Relaxed structures from a DFT study of SiCl2N(C(CH3)(NCH(CH3)2))(CH(CH3)2) adsorbed on Si-terminated NiSi2(111)

They can include metastable forms and reference structures, such as a clean host or a free molecule. Learned potentials proposed many of the starting structures, and made any amorphous part.

A slab (C8Cl2H17N2Ni48Si97), relaxed in rev-vdW-DF2 with the first 72 atoms held:
174
Lattice="13.3188 0 0 -6.6594 11.5344 0 0 0 30" pbc="T T F"
Si 2.22 0 6
Si 8.879 0 6
Si -1.11 1.922 6
Si 5.549 1.922 6
Si 2.22 3.845 6
Si 8.879 3.845 6
Si -1.11 5.767 6
Si 5.55 5.767 6
Si -4.44 7.69 6
Si 2.22 7.69 6
Si -1.11 9.612 6
Si 5.55 9.612 6
Ni 4.44 0 6.785
Ni 11.099 0 6.785
Ni 1.11 1.922 6.785
Ni 7.769 1.922 6.785
Ni -2.22 3.845 6.785
Ni 4.44 3.845 6.785
Ni 1.11 5.767 6.785
Ni 7.769 5.767 6.785
Ni -2.22 7.69 6.785
Ni 4.44 7.69 6.785
Ni -5.549 9.612 6.785
Ni 1.11 9.612 6.785
Si 0 0 7.57
Si 6.659 0 7.57
Si 3.33 1.922 7.57
Si 9.989 1.922 7.57
Si 0 3.845 7.57
Si 6.659 3.845 7.57
Si -3.33 5.767 7.57
Si 3.33 5.767 7.57
Si 0 7.69 7.57
Si 6.659 7.69 7.57
Si -3.33 9.612 7.57
Si 3.33 9.612 7.57
Si 4.44 0 9.139
Si 11.099 0 9.139
Si 1.11 1.922 9.139
Si 7.769 1.922 9.139
Si -2.22 3.845 9.139
Si 4.44 3.845 9.139
Si 1.11 5.767 9.139
Si 7.769 5.767 9.139
Si -2.22 7.69 9.139
Si 4.44 7.69 9.139
Si -5.549 9.612 9.139
Si 1.11 9.612 9.139
Ni 0 0 9.924
Ni 6.659 0 9.924
Ni 3.33 1.922 9.924
Ni 9.989 1.922 9.924
Ni 0 3.845 9.924
Ni 6.659 3.845 9.924
Ni -3.33 5.767 9.924
Ni 3.33 5.767 9.924
Ni 0 7.69 9.924
Ni 6.659 7.69 9.924
Ni -3.33 9.612 9.924
Ni 3.33 9.612 9.924
Si 2.22 0 10.709
Si 8.879 0 10.709
Si -1.11 1.922 10.709
Si 5.549 1.922 10.709
Si 2.22 3.845 10.709
Si 8.879 3.845 10.709
Si -1.11 5.767 10.709
Si 5.55 5.767 10.709
Si -4.44 7.69 10.709
Si 2.22 7.69 10.709
Si -1.11 9.612 10.709
Si 5.55 9.612 10.709
Si 0.006 0.009 12.28
Si 6.665 0.011 12.277
Si 3.337 1.934 12.277
Si 9.994 1.934 12.281
Si 0.008 3.857 12.28
Si 6.669 3.854 12.28
Si -3.32 5.781 12.279
Si 3.335 5.772 12.275
Si 0.007 7.706 12.276
Si 6.668 7.69 12.27
Si -3.326 9.627 12.276
Si 3.331 9.613 12.28
Ni 2.224 0.014 13.076
Ni 8.882 0.006 13.063
Ni -1.105 1.931 13.062
Ni 5.558 1.931 13.073
Ni 2.229 3.855 13.065
Ni 8.889 3.857 13.067
Ni -1.097 5.788 13.052
Ni 5.553 5.771 13.069
Ni -4.434 7.702 13.066
Ni 2.222 7.684 13.077
Ni -1.114 9.626 13.067
Ni 5.558 9.605 13.052
Si -2.203 3.864 13.839
Si -5.546 9.615 13.85
Si 1.109 9.612 13.846
Si 4.447 11.532 13.817
Si 4.442 0.011 13.861
Si 1.112 1.939 13.874
Si 7.78 1.93 13.855
Si 4.439 3.846 13.863
Si 1.107 5.758 13.881
Si 7.773 5.774 13.855
Si -2.213 7.692 13.855
Si 4.441 7.686 13.852
Si -1.108 1.941 15.45
Si -1.107 5.784 15.447
Si 5.558 5.766 15.449
Si -4.432 7.695 15.446
Si -1.111 9.637 15.445
Si 5.55 9.595 15.42
Si 2.222 0.021 15.454
Si 5.571 1.929 15.456
Si 2.227 3.843 15.46
Si 8.886 3.875 15.455
Si 2.213 7.669 15.456
Si 2.215 11.522 15.454
Ni -2.2 3.879 16.127
Ni 4.452 11.525 16.105
Ni 4.442 0.02 16.175
Ni 1.094 1.944 16.199
Ni 7.795 1.931 16.158
Ni 4.455 3.844 16.173
Ni 1.089 5.726 16.201
Ni 7.772 5.783 16.169
Ni -2.219 7.707 16.163
Ni 4.438 7.685 16.164
Ni -5.548 9.617 16.157
Ni 1.11 9.607 16.152
Si 10.034 1.944 16.849
Si 6.639 11.532 16.831
Si 6.68 0.015 16.926
Si 3.321 1.94 16.908
Si 6.683 3.842 16.92
Si -3.313 5.767 16.921
Si 3.33 5.759 16.893
Si -0.002 7.711 16.863
Si 6.662 7.695 16.894
Si -3.328 9.623 16.898
Si 3.34 9.621 16.895
Si -0.065 3.791 17.107
H 0.473 5.792 18.555
H 1.323 0.737 19.053
Si 10.553 1.904 19.108
N -0.139 3.932 19.112
C 0.33 5.291 19.529
N -1.052 1.822 19.635
H 2.397 4.614 19.642
H 5.676 11.303 19.562
H -1.686 6.082 19.681
Cl 9.568 0.263 19.946
C 0.995 0.411 20.05
C -0.42 3.006 20.001
H 2.141 6.322 20.041
Cl 9.782 3.574 20.111
C 12.797 0.525 20.217
C 1.722 5.311 20.163
C -0.739 6.121 20.239
H -5.369 10.893 20.176
H -0.404 7.17 20.253
H 1.545 0.997 20.801
H 1.735 5.072 21.234
H -0.939 5.819 21.277
C -0.13 3.178 21.469
C 12.392 0.188 21.663
H 0.033 4.218 21.744
H 0.771 2.614 21.753
H 5.78 10.63 21.785
H 11.369 0.501 21.899
H -0.974 2.787 22.047
H -0.239 0.628 22.398

A slab (C8Cl2H17N2Ni48Si97), relaxed in rev-vdW-DF2 with the first 72 atoms held:
174
Lattice="13.3188 0 0 -6.6594 11.5344 0 0 0 30" pbc="T T F"
Si 2.22 0 6
Si 8.879 0 6
Si -1.11 1.922 6
Si 5.549 1.922 6
Si 2.22 3.845 6
Si 8.879 3.845 6
Si -1.11 5.767 6
Si 5.55 5.767 6
Si -4.44 7.69 6
Si 2.22 7.69 6
Si -1.11 9.612 6
Si 5.55 9.612 6
Ni 4.44 0 6.785
Ni 11.099 0 6.785
Ni 1.11 1.922 6.785
Ni 7.769 1.922 6.785
Ni -2.22 3.845 6.785
Ni 4.44 3.845 6.785
Ni 1.11 5.767 6.785
Ni 7.769 5.767 6.785
Ni -2.22 7.69 6.785
Ni 4.44 7.69 6.785
Ni -5.549 9.612 6.785
Ni 1.11 9.612 6.785
Si 0 0 7.57
Si 6.659 0 7.57
Si 3.33 1.922 7.57
Si 9.989 1.922 7.57
Si 0 3.845 7.57
Si 6.659 3.845 7.57
Si -3.33 5.767 7.57
Si 3.33 5.767 7.57
Si 0 7.69 7.57
Si 6.659 7.69 7.57
Si -3.33 9.612 7.57
Si 3.33 9.612 7.57
Si 4.44 0 9.139
Si 11.099 0 9.139
Si 1.11 1.922 9.139
Si 7.769 1.922 9.139
Si -2.22 3.845 9.139
Si 4.44 3.845 9.139
Si 1.11 5.767 9.139
Si 7.769 5.767 9.139
Si -2.22 7.69 9.139
Si 4.44 7.69 9.139
Si -5.549 9.612 9.139
Si 1.11 9.612 9.139
Ni 0 0 9.924
Ni 6.659 0 9.924
Ni 3.33 1.922 9.924
Ni 9.989 1.922 9.924
Ni 0 3.845 9.924
Ni 6.659 3.845 9.924
Ni -3.33 5.767 9.924
Ni 3.33 5.767 9.924
Ni 0 7.69 9.924
Ni 6.659 7.69 9.924
Ni -3.33 9.612 9.924
Ni 3.33 9.612 9.924
Si 2.22 0 10.709
Si 8.879 0 10.709
Si -1.11 1.922 10.709
Si 5.549 1.922 10.709
Si 2.22 3.845 10.709
Si 8.879 3.845 10.709
Si -1.11 5.767 10.709
Si 5.55 5.767 10.709
Si -4.44 7.69 10.709
Si 2.22 7.69 10.709
Si -1.11 9.612 10.709
Si 5.55 9.612 10.709
Si 0 0.005 12.277
Si 6.667 0.009 12.265
Si 3.32 1.911 12.288
Si 9.985 1.942 12.277
Si 0.002 3.853 12.267
Si 6.662 3.856 12.274
Si -3.332 5.787 12.285
Si 3.339 5.776 12.274
Si 0.012 7.694 12.269
Si 6.671 7.705 12.279
Si -3.329 9.617 12.275
Si 3.352 9.622 12.287
Ni 5.551 1.923 13.049
Ni 2.221 3.851 13.049
Ni -1.095 9.613 13.045
Ni 8.88 0.012 13.059
Ni -1.116 1.938 13.056
Ni 8.873 3.868 13.081
Ni -1.102 5.772 13.06
Ni 5.558 5.775 13.053
Ni -4.441 7.712 13.093
Ni 2.229 7.697 13.064
Ni 5.575 9.621 13.104
Ni -4.459 11.507 13.109
Si 11.101 0.005 13.844
Si 1.106 1.928 13.831
Si 7.766 1.929 13.842
Si 4.445 3.851 13.831
Si 1.113 5.769 13.842
Si -2.217 7.693 13.84
Si 1.119 9.617 13.844
Si -2.218 11.531 13.825
Si -2.225 3.856 13.855
Si 7.76 5.792 13.892
Si 4.453 7.692 13.857
Si 7.764 9.594 13.993
Si 8.885 0.006 15.437
Si -1.123 1.947 15.424
Si 5.543 1.917 15.42
Si 2.219 3.832 15.422
Si -1.108 5.766 15.438
Si 5.553 5.776 15.438
Si 2.227 7.701 15.431
Si -1.074 9.616 15.401
Si 8.868 3.886 15.458
Si -4.43 7.707 15.49
Si 5.578 9.618 15.514
Si -4.47 11.496 15.496
Ni 11.101 0.008 16.141
Ni 1.105 1.922 16.122
Ni 7.77 1.93 16.144
Ni 4.448 3.851 16.131
Ni 1.114 5.765 16.147
Ni -2.197 7.692 16.134
Ni -2.222 11.53 16.112
Ni 11.087 3.861 16.169
Ni 7.747 5.824 16.22
Ni 4.447 7.694 16.157
Ni 1.116 9.619 16.161
Ni 7.756 9.546 16.482
Si 3.327 5.77 16.827
Si 6.649 0.007 16.886
Si -0.042 0.076 16.948
Si 3.335 1.938 16.897
Si 9.985 1.926 16.884
Si 0.003 3.842 16.893
Si 6.663 3.836 16.855
Si -3.331 5.783 16.932
Si 0.009 7.689 16.881
Si -3.215 9.61 16.901
Si 3.324 9.608 16.899
Si 6.561 7.643 17.187
H 5.828 5.545 18.404
Si -5.312 9.742 18.707
N 6.092 7.468 19.044
H 4.079 10.904 19.289
C 5.826 6.034 19.394
Cl -4.369 11.453 19.514
H 7.936 5.552 19.615
H 3.655 6.314 19.622
H 13.038 0.177 19.723
H 4.229 4.641 19.695
Cl -4.199 8.235 19.738
N 6.467 9.671 19.704
C 5.933 8.454 19.933
C 4.463 5.672 20.002
C 6.994 5.424 20.166
H 6.812 4.346 20.296
C 4.451 11.085 20.308
C 5.968 10.922 20.371
H 10.861 0.591 20.57
H 3.91 10.431 21.004
H 4.454 5.696 21.099
H 4.143 8.034 21.075
H 7.116 5.875 21.162
C 5.216 8.206 21.231
H 5.635 7.314 21.711
C 6.536 11.171 21.779
H 5.349 9.042 21.913
H -5.755 10.802 21.871
H -0.108 0.721 21.964
H 5.924 10.719 22.573

A slab (C8Cl2H17N2Ni48Si97), relaxed in rev-vdW-DF2 with the first 72 atoms held:
174
Lattice="13.3188 0 0 -6.6594 11.5344 0 0 0 30" pbc="T T F"
Si 2.22 0 6
Si 8.879 0 6
Si -1.11 1.922 6
Si 5.549 1.922 6
Si 2.22 3.845 6
Si 8.879 3.845 6
Si -1.11 5.767 6
Si 5.55 5.767 6
Si -4.44 7.69 6
Si 2.22 7.69 6
Si -1.11 9.612 6
Si 5.55 9.612 6
Ni 4.44 0 6.785
Ni 11.099 0 6.785
Ni 1.11 1.922 6.785
Ni 7.769 1.922 6.785
Ni -2.22 3.845 6.785
Ni 4.44 3.845 6.785
Ni 1.11 5.767 6.785
Ni 7.769 5.767 6.785
Ni -2.22 7.69 6.785
Ni 4.44 7.69 6.785
Ni -5.549 9.612 6.785
Ni 1.11 9.612 6.785
Si 0 0 7.57
Si 6.659 0 7.57
Si 3.33 1.922 7.57
Si 9.989 1.922 7.57
Si 0 3.845 7.57
Si 6.659 3.845 7.57
Si -3.33 5.767 7.57
Si 3.33 5.767 7.57
Si 0 7.69 7.57
Si 6.659 7.69 7.57
Si -3.33 9.612 7.57
Si 3.33 9.612 7.57
Si 4.44 0 9.139
Si 11.099 0 9.139
Si 1.11 1.922 9.139
Si 7.769 1.922 9.139
Si -2.22 3.845 9.139
Si 4.44 3.845 9.139
Si 1.11 5.767 9.139
Si 7.769 5.767 9.139
Si -2.22 7.69 9.139
Si 4.44 7.69 9.139
Si -5.549 9.612 9.139
Si 1.11 9.612 9.139
Ni 0 0 9.924
Ni 6.659 0 9.924
Ni 3.33 1.922 9.924
Ni 9.989 1.922 9.924
Ni 0 3.845 9.924
Ni 6.659 3.845 9.924
Ni -3.33 5.767 9.924
Ni 3.33 5.767 9.924
Ni 0 7.69 9.924
Ni 6.659 7.69 9.924
Ni -3.33 9.612 9.924
Ni 3.33 9.612 9.924
Si 2.22 0 10.709
Si 8.879 0 10.709
Si -1.11 1.922 10.709
Si 5.549 1.922 10.709
Si 2.22 3.845 10.709
Si 8.879 3.845 10.709
Si -1.11 5.767 10.709
Si 5.55 5.767 10.709
Si -4.44 7.69 10.709
Si 2.22 7.69 10.709
Si -1.11 9.612 10.709
Si 5.55 9.612 10.709
Si 0.011 0.009 12.277
Si 6.666 0.011 12.281
Si 3.334 1.931 12.281
Si 10.006 1.93 12.282
Si -0.002 3.854 12.272
Si 6.669 3.851 12.28
Si -3.324 5.776 12.275
Si 3.331 5.775 12.278
Si 0.002 7.703 12.274
Si 6.664 7.695 12.278
Si -3.326 9.621 12.281
Si 3.339 9.619 12.271
Ni 2.208 3.852 13.047
Ni 2.223 0.008 13.071
Ni 8.892 0.002 13.061
Ni -1.089 1.926 13.084
Ni 5.556 1.932 13.068
Ni 8.893 3.851 13.062
Ni -1.107 5.78 13.065
Ni 5.551 5.769 13.062
Ni -4.438 7.692 13.068
Ni 2.219 7.701 13.063
Ni -1.107 9.622 13.072
Ni 5.556 9.62 13.064
Si 7.775 1.924 13.836
Si 4.424 3.844 13.839
Si 1.11 5.767 13.845
Si 7.77 5.763 13.85
Si 4.442 7.693 13.844
Si 4.437 0.01 13.873
Si 11.107 0.003 13.855
Si 1.128 1.925 13.895
Si -2.208 3.848 13.858
Si -2.22 7.694 13.852
Si -5.543 9.617 13.856
Si 1.112 9.619 13.854
Si 8.895 0.005 15.439
Si 2.199 3.852 15.432
Si -1.112 5.776 15.446
Si 5.545 5.769 15.445
Si 2.221 7.705 15.436
Si 8.872 7.671 15.445
Si -1.107 9.632 15.449
Si 5.562 9.615 15.441
Si 2.235 0.011 15.466
Si -1.076 1.928 15.467
Si 5.552 1.934 15.469
Si 8.917 3.844 15.452
Ni 7.786 1.922 16.129
Ni 4.398 3.847 16.127
Ni 1.104 5.782 16.149
Ni 4.444 0.035 16.193
Ni 11.113 0.007 16.163
Ni 1.16 1.926 16.226
Ni -2.188 3.847 16.172
Ni 7.764 5.744 16.151
Ni -2.223 7.696 16.159
Ni 4.446 7.703 16.153
Ni -5.54 9.607 16.163
Ni 1.115 9.622 16.168
Si 3.333 5.774 16.836
Si 6.667 0.016 16.898
Si 9.988 1.927 16.91
Si 0.025 3.849 16.916
Si 6.625 3.815 16.884
Si 9.984 5.761 16.917
Si 0.001 7.697 16.893
Si 6.668 7.675 16.907
Si -3.318 9.614 16.861
Si 3.339 9.617 16.892
Si -6.648 11.533 16.887
Si 3.394 1.98 17.117
H 2.546 0.05 18.426
N 3.37 1.812 19.077
H 2.139 4.989 19.15
Si 6.125 3.579 19.173
C 2.738 0.491 19.421
H -2.006 11.003 19.507
H 4.532 5.84 19.576
H 0.76 1.378 19.736
N 4.442 3.794 19.77
H -5.827 11.146 19.843
Cl 6.687 1.752 20.017
C 3.623 2.716 20.012
C 1.366 0.538 20.106
C 2.515 5.38 20.106
H 2.306 6.46 20.122
C -2.926 11.088 20.102
Cl 7.285 5.019 20.15
H -3.38 10.088 20.177
C 4.019 5.156 20.274
H 1.938 4.923 20.923
H -2.651 11.411 21.117
H 1.423 0.583 21.2
C 3.066 2.586 21.406
H 1.977 2.72 21.43
C 4.458 5.533 21.703
H 4.609 6.621 21.749
H 3.286 1.586 21.799
H 5.401 5.057 21.993
H 3.538 3.312 22.069
H 3.687 5.283 22.445

A slab (C8Cl2H17N2Ni48Si97), relaxed in rev-vdW-DF2 with the first 72 atoms held:
174
Lattice="13.3188 0 0 -6.6594 11.5344 0 0 0 30" pbc="T T F"
Si 2.22 0 6
Si 8.879 0 6
Si -1.11 1.922 6
Si 5.549 1.922 6
Si 2.22 3.845 6
Si 8.879 3.845 6
Si -1.11 5.767 6
Si 5.55 5.767 6
Si -4.44 7.69 6
Si 2.22 7.69 6
Si -1.11 9.612 6
Si 5.55 9.612 6
Ni 4.44 0 6.785
Ni 11.099 0 6.785
Ni 1.11 1.922 6.785
Ni 7.769 1.922 6.785
Ni -2.22 3.845 6.785
Ni 4.44 3.845 6.785
Ni 1.11 5.767 6.785
Ni 7.769 5.767 6.785
Ni -2.22 7.69 6.785
Ni 4.44 7.69 6.785
Ni -5.549 9.612 6.785
Ni 1.11 9.612 6.785
Si 0 0 7.57
Si 6.659 0 7.57
Si 3.33 1.922 7.57
Si 9.989 1.922 7.57
Si 0 3.845 7.57
Si 6.659 3.845 7.57
Si -3.33 5.767 7.57
Si 3.33 5.767 7.57
Si 0 7.69 7.57
Si 6.659 7.69 7.57
Si -3.33 9.612 7.57
Si 3.33 9.612 7.57
Si 4.44 0 9.139
Si 11.099 0 9.139
Si 1.11 1.922 9.139
Si 7.769 1.922 9.139
Si -2.22 3.845 9.139
Si 4.44 3.845 9.139
Si 1.11 5.767 9.139
Si 7.769 5.767 9.139
Si -2.22 7.69 9.139
Si 4.44 7.69 9.139
Si -5.549 9.612 9.139
Si 1.11 9.612 9.139
Ni 0 0 9.924
Ni 6.659 0 9.924
Ni 3.33 1.922 9.924
Ni 9.989 1.922 9.924
Ni 0 3.845 9.924
Ni 6.659 3.845 9.924
Ni -3.33 5.767 9.924
Ni 3.33 5.767 9.924
Ni 0 7.69 9.924
Ni 6.659 7.69 9.924
Ni -3.33 9.612 9.924
Ni 3.33 9.612 9.924
Si 2.22 0 10.709
Si 8.879 0 10.709
Si -1.11 1.922 10.709
Si 5.549 1.922 10.709
Si 2.22 3.845 10.709
Si 8.879 3.845 10.709
Si -1.11 5.767 10.709
Si 5.55 5.767 10.709
Si -4.44 7.69 10.709
Si 2.22 7.69 10.709
Si -1.11 9.612 10.709
Si 5.55 9.612 10.709
Si 0.015 0.021 12.272
Si 6.666 0.008 12.277
Si 3.326 1.918 12.29
Si 9.999 1.932 12.28
Si 6.669 3.849 12.283
Si 0.004 3.859 12.274
Si -3.309 5.78 12.291
Si 3.324 5.77 12.283
Si -0.006 7.704 12.27
Si 6.679 7.708 12.282
Si -3.323 9.633 12.274
Si 3.336 9.625 12.281
Ni -4.419 7.716 13.046
Ni 2.197 7.697 13.037
Ni 5.575 9.642 13.045
Ni 8.886 0.007 13.064
Ni -1.099 1.936 13.062
Ni 5.553 1.922 13.06
Ni 2.209 3.846 13.054
Ni 8.89 3.848 13.063
Ni -1.079 5.782 13.089
Ni 5.558 5.774 13.051
Ni -1.109 9.626 13.066
Ni -4.449 11.527 13.101
Si 4.432 7.712 13.739
Si 4.43 3.846 13.824
Si 7.787 5.785 13.81
Si 4.435 0.001 13.868
Si 11.111 0.013 13.854
Si 1.113 1.928 13.877
Si 7.771 1.927 13.856
Si -2.207 3.854 13.855
Si 1.14 5.768 13.917
Si -2.214 7.697 13.87
Si 1.103 9.615 13.853
Si 7.767 9.597 13.92
Si 8.877 0.02 15.443
Si -1.097 1.943 15.443
Si 5.555 5.787 15.433
Si -4.411 7.696 15.448
Si 2.204 7.703 15.439
Si -1.115 9.628 15.449
Si 5.537 1.907 15.454
Si 2.225 3.829 15.462
Si 8.89 3.857 15.465
Si -1.045 5.777 15.478
Si 5.57 9.639 15.45
Si -4.463 11.498 15.494
Ni 4.414 7.759 15.966
Ni 4.438 3.85 16.097
Ni 7.787 5.793 16.081
Ni 11.106 0.038 16.158
Ni 1.106 1.9 16.188
Ni 7.763 1.938 16.157
Ni -2.19 3.867 16.158
Ni -2.178 7.694 16.179
Ni 1.089 9.637 16.158
Ni -2.243 11.524 16.182
Ni 1.21 5.769 16.254
Ni 7.742 9.538 16.265
Si 3.324 9.623 16.835
Si 6.653 0.028 16.91
Si 9.987 1.946 16.893
Si 3.352 1.958 16.916
Si 0.025 3.856 16.921
Si 6.638 3.895 16.895
Si 9.973 5.781 16.887
Si 0.036 7.694 16.915
Si -3.336 9.593 16.925
Si 6.651 11.513 16.923
Si 6.495 7.521 17.05
Si 3.584 5.873 17.061
N 4.356 6.167 18.646
C 5.629 6.933 18.866
H 4.637 8.837 18.91
H 2.016 4.595 19.054
Si 6.859 4.45 19.168
H 1.731 7.012 19.297
H 8.498 8.022 19.436
C 5.369 8.291 19.525
H 3.507 3.763 19.581
Cl 8.87 3.936 19.557
H 6.28 8.907 19.573
N 6.56 6.096 19.66
C 2.817 4.581 19.812
C 3.53 5.935 19.873
H 9.369 6.568 19.976
C 2.474 7.027 20.112
H 2.889 8.039 20.168
C 8.658 7.344 20.29
Cl 5.877 3.063 20.394
H 4.95 8.205 20.539
H 4.243 5.912 20.717
H 2.341 4.372 20.782
C 7.334 6.739 20.768
H 1.939 6.824 21.053
H 6.711 7.568 21.122
H -4.198 7.929 21.1
H 8.169 4.984 21.819
C 7.499 5.834 21.993
H 6.526 5.448 22.327
H 7.929 6.433 22.81
